Relaxed structures from a DFT study of one Cu atom on free-standing graphene with a divacancy

They can include metastable forms and reference structures, such as a clean host or a free molecule. Learned potentials proposed many of the starting structures, and made any amorphous part.

A slab (C70Cu, net moment 1 μB), relaxed in r2SCAN+rVV10:
71
Lattice="14.7285 0 0 -7.3642 12.7552 0 0 0 14" pbc="T T F"
C 4.251 10.229 6.949
C 6.71 10.191 6.933
C 5.468 10.908 6.932
C 7.884 10.942 6.943
C 5.532 12.3 6.942
Cu -0.001 0 6.986
C 9.22 0.339 6.986
C 11.709 0.301 6.964
C 4.279 0.378 7.034
C 6.749 0.356 7.014
C 1.829 0.456 7.039
C 11.714 1.74 6.993
C -0.522 1.813 7.039
C 6.771 1.771 7.022
C 9.237 1.754 6.996
C 5.548 2.485 7.04
C 8.008 2.466 7.011
C 10.483 2.451 6.999
C 12.958 2.463 7.023
C -1.815 3.896 7.034
C 5.543 3.897 7.038
C 8.003 3.882 7.011
C 10.463 3.878 7.008
C 4.314 4.617 7.048
C 6.772 4.593 7.018
C 9.232 4.586 7.005
C 11.68 4.6 7.02
C -3.068 6.024 7.016
C -0.625 6.049 7.043
C 1.839 6.046 7.049
C 4.296 6.023 7.027
C 6.76 6.006 7
C 9.216 6.005 6.996
C 3.065 6.733 7.027
C 5.523 6.71 6.998
C 7.986 6.707 6.985
C 10.43 6.731 6.999
C -1.854 6.751 7.025
C 0.601 6.75 7.04
C 3.047 8.139 6.998
C 5.502 8.11 6.969
C 7.971 8.121 6.965
C -4.319 8.155 6.99
C -1.871 8.169 7.015
C 0.589 8.163 7.02
C 4.27 8.821 6.969
C 6.731 8.798 6.951
C -3.102 8.877 7
C -0.642 8.873 7.014
C 1.819 8.859 7
C 9.176 8.86 6.97
C -5.596 10.292 6.967
C -3.122 10.305 7.002
C -0.646 10.29 7.006
C 1.813 10.271 6.984
C -4.353 11.016 6.996
C -1.875 11.002 7.01
C 0.59 10.985 6.995
C 3.045 10.965 6.963
C -1.858 12.417 7.019
C 0.612 12.399 6.996
C 3.082 12.378 6.967
C -4.348 12.455 7.024
C 1.893 1.847 7.065
C 4.316 1.791 7.051
C 3.11 2.526 7.067
C 0.651 2.564 7.065
C 3.091 3.935 7.067
C 0.631 3.958 7.068
C -0.609 4.634 7.052
C 1.86 4.646 7.067

A slab (C70Cu, net moment 1 μB), relaxed in r2SCAN+rVV10:
71
Lattice="14.7285 0 0 -7.3642 12.7552 0 0 0 14" pbc="T T F"
Cu -0.001 0 6.997
C 9.22 0.339 7.007
C 11.709 0.301 7.016
C 4.279 0.378 6.979
C 6.749 0.356 6.992
C 1.829 0.456 6.966
C 11.714 1.74 6.987
C -0.522 1.813 6.962
C 1.893 1.847 6.959
C 4.316 1.791 6.971
C 6.771 1.771 6.981
C 9.236 1.754 6.987
C 3.11 2.526 6.965
C 5.548 2.485 6.973
C 8.008 2.466 6.977
C 10.483 2.451 6.978
C 12.958 2.463 6.968
C 0.651 2.564 6.956
C -1.815 3.896 6.961
C 3.091 3.935 6.97
C 5.543 3.897 6.973
C 8.003 3.882 6.969
C 10.463 3.878 6.964
C 0.631 3.958 6.962
C -0.609 4.634 6.963
C 1.86 4.646 6.972
C 4.314 4.617 6.977
C 6.772 4.593 6.973
C 9.232 4.587 6.964
C 11.68 4.6 6.961
C -3.068 6.024 6.965
C -0.625 6.049 6.974
C 1.839 6.046 6.988
C 4.296 6.023 6.992
C 6.76 6.006 6.982
C 9.216 6.005 6.968
C 3.065 6.733 7.002
C 5.523 6.71 6.998
C 7.986 6.707 6.982
C 10.43 6.731 6.97
C -1.854 6.751 6.974
C 0.601 6.75 6.989
C 3.047 8.139 7.021
C 5.502 8.11 7.018
C 7.971 8.121 6.999
C -4.319 8.155 6.982
C -1.87 8.169 6.987
C 0.589 8.163 7.005
C 4.27 8.821 7.031
C 6.731 8.798 7.02
C -3.102 8.877 6.987
C -0.642 8.873 7.001
C 1.819 8.859 7.021
C 9.176 8.86 6.996
C 4.251 10.229 7.042
C 6.71 10.191 7.036
C -5.596 10.292 7.005
C -3.121 10.305 6.992
C -0.646 10.29 7.006
C 1.813 10.271 7.028
C 5.469 10.909 7.044
C 7.884 10.942 7.026
C -4.353 11.016 6.992
C -1.875 11.002 6.996
C 0.59 10.985 7.016
C 3.046 10.965 7.035
C 5.532 12.3 7.033
C -1.858 12.417 6.99
C 0.612 12.399 7.007
C 3.083 12.378 7.023
C -4.348 12.455 6.979
